Relaxed structures: In0.125Ga0.875As0.6875P0.3125/Al0.75Ga0.25As on In0.125Al0.875As(110)

Each layer is strained to the substrate's lattice, and an alloy is one quasirandom cell.

Bulk In0.125Ga0.875As0.6875P0.3125, strained in its (110) plane (11 As, 14 Ga, 2 In and 5 P atoms), relaxed in r2SCAN+rVV10:
32
Lattice="8.0865 0 0 0 11.436 0 0 0 7.9161" pbc="T T T"
P 2.018 4.312 1.011
As 6.072 4.337 0.997
Ga 0.063 5.727 1.007
As 2.102 9.894 0.993
Ga 4.064 11.386 1.011
In 8.055 11.389 1.01
Ga 3.985 5.69 1.05
P 5.967 9.971 1.092
Ga 2.029 2.915 2.929
Ga 6.047 8.508 2.944
As 0.013 1.546 3.033
As 4.028 1.462 2.954
Ga 6.056 2.893 2.98
P 4.04 7.13 2.969
P -0.001 7.152 2.955
Ga 2.033 8.472 2.982
Ga 0.023 0.026 4.924
Ga 4.023 0.008 4.935
As 2.029 4.327 4.925
As 6.062 4.356 4.94
Ga 4.033 5.73 4.883
Ga 0.016 5.771 4.929
As 2.013 9.98 4.939
As 6.074 10.066 4.854
As 4.043 1.437 6.948
As 0.005 1.523 6.86
Ga 6.051 2.899 6.916
As 3.955 7.048 6.924
P 0.096 7.07 6.937
Ga 1.997 8.499 6.908
Ga 2.039 2.925 6.965
In 6.094 8.526 6.953

Bulk Al0.75Ga0.25As, strained in its (110) plane (12 Al, 16 As and 4 Ga atoms), relaxed in r2SCAN+rVV10:
32
Lattice="8.0865 0 0 0 11.436 0 0 0 7.9651" pbc="T T T"
As 2.023 4.293 0.996
As 6.064 4.295 0.995
Al 0.002 5.709 0.997
Al 4.041 5.709 0.996
As 2.021 10.01 0.998
As 6.065 10.01 0.996
Al 0 11.429 0.994
Al 4.043 11.425 0.994
As 0.001 1.436 2.987
As 4.043 1.436 2.984
Al 2.021 2.853 2.988
Al 6.065 2.854 2.987
As 0 7.156 2.985
As 4.044 7.154 2.984
Al 2.024 8.566 2.989
Al 6.063 8.57 2.99
As 2.022 4.292 4.978
As 6.065 4.293 4.979
Ga 0.002 5.716 4.979
Ga 4.042 5.715 4.979
As 2.019 10.013 4.974
As 6.067 10.013 4.977
Ga 4.042 11.43 4.98
Al 8.086 11.434 4.98
As 0 1.438 6.97
As 4.043 1.438 6.973
Al 2.021 2.854 6.969
Al 6.065 2.854 6.969
As 4.046 7.153 6.973
As 8.084 7.155 6.972
Ga 2.023 8.571 6.964
Al 6.063 8.574 6.966

A superlattice of the two layers (24 Al, 54 As, 36 Ga, 4 In and 10 P atoms), relaxed in r2SCAN:
128
Lattice="8.0865 0 0 0 11.436 0 0 0 31.7624" pbc="T T T"
P 2.027 4.335 1.001
As 6.065 4.327 0.998
Ga 4 5.717 1.038
As 2.114 9.896 0.995
P 5.966 9.888 0.973
Ga 4.088 11.362 0.998
In 8.041 11.356 0.957
Ga 0.047 5.718 1.058
As 4.038 1.441 2.94
Ga 2.035 2.904 2.903
Ga 6.051 8.495 2.899
As 0.012 1.52 2.992
Ga 6.057 2.878 2.974
P 0.003 7.146 2.98
P 4.043 7.126 2.968
Ga 2.036 8.464 2.978
As 6.077 10.059 4.81
Ga 0.028 0.019 4.904
As 2.03 4.306 4.91
As 6.065 4.339 4.937
Ga 4.035 5.713 4.876
Ga 0.018 5.756 4.935
As 2.016 9.971 4.935
Ga 4.024 11.433 4.924
As 4.044 1.423 6.937
As 0.004 1.504 6.854
Ga 6.051 2.883 6.912
As 3.954 7.036 6.916
P 0.095 7.06 6.933
Ga 1.995 8.487 6.905
In 6.093 8.519 6.916
Ga 2.038 2.908 6.95
P 2.015 4.298 8.908
As 6.072 4.321 8.908
Ga 0.061 5.713 8.911
As 2.101 9.883 8.908
Ga 4.066 11.374 8.918
In 8.054 11.382 8.939
Ga 3.984 5.672 8.956
P 5.966 9.956 8.983
Ga 2.027 2.908 10.83
Ga 6.04 8.487 10.834
As 4.025 1.452 10.859
Ga 6.053 2.885 10.898
P 4.036 7.106 10.878
P 8.082 7.14 10.851
Ga 2.03 8.455 10.892
As 0.01 1.535 10.977
As 6.067 10.048 12.739
As 2.02 4.319 12.824
Ga 4.029 5.73 12.815
Ga 0.012 5.766 12.819
As 2.009 9.968 12.847
Ga 4.021 11.426 12.832
Ga 0.013 0.001 12.867
As 6.064 4.343 12.867
As 4.041 1.432 14.829
Ga 2.019 2.859 14.816
Ga 6.064 2.862 14.831
P 0.092 7.073 14.818
As 3.949 7.086 14.845
Ga 1.973 8.534 14.846
As 8.083 1.43 14.863
In 6.106 8.545 14.859
Al 4.021 0.013 16.841
As 2.014 4.272 16.838
As 6.075 4.308 16.824
Al 0.021 5.721 16.775
Al 4.026 5.681 16.839
As 2.009 10.009 16.829
Al 0.014 0.026 16.874
As 6.067 10.099 16.951
As 4.036 1.458 18.829
Al 2.018 2.868 18.847
Al 6.067 2.87 18.82
As 4.044 7.159 18.812
As 8.086 7.159 18.789
Al 2.022 8.572 18.823
As 0.006 1.461 18.857
Al 6.064 8.578 18.862
Ga 4.044 0.004 20.821
Al 8.085 0.005 20.829
As 2.023 4.315 20.827
As 6.063 4.307 20.813
Ga 4.044 5.732 20.817
Ga 8.086 5.73 20.804
As 2.019 10.02 20.81
As 6.069 10.019 20.848
As 0.002 1.454 22.806
As 4.043 1.451 22.815
Al 2.023 2.871 22.817
Al 6.066 2.868 22.805
As 4.047 7.164 22.815
As 8.083 7.164 22.809
Ga 2.024 8.579 22.802
Al 6.063 8.584 22.83
Al 0.002 0.003 24.784
Al 4.043 0.001 24.802
As 2.024 4.307 24.814
As 6.064 4.309 24.795
Al 0.003 5.723 24.807
Al 4.043 5.724 24.804
As 2.021 10.022 24.798
As 6.067 10.024 24.818
As 0.003 1.445 26.764
As 4.044 1.446 26.793
Al 2.022 2.861 26.803
Al 6.068 2.86 26.78
As 0.001 7.167 26.804
As 4.046 7.179 26.785
Al 2.023 8.584 26.792
Al 6.068 8.59 26.815
Al 0.005 0.023 28.758
Ga 4.042 0.012 28.799
As 2.03 4.301 28.796
As 6.059 4.303 28.764
Ga 0.001 5.72 28.803
Ga 4.045 5.717 28.76
As 2.018 10.026 28.781
As 6.073 10.028 28.813
As 0.01 1.538 30.673
Ga 2.044 8.533 30.739
As 4.045 1.442 30.807
Al 2.043 2.92 30.831
Al 6.052 2.888 30.765
As 4.048 7.115 30.766
As 8.084 7.153 30.807
Al 6.043 8.561 30.79
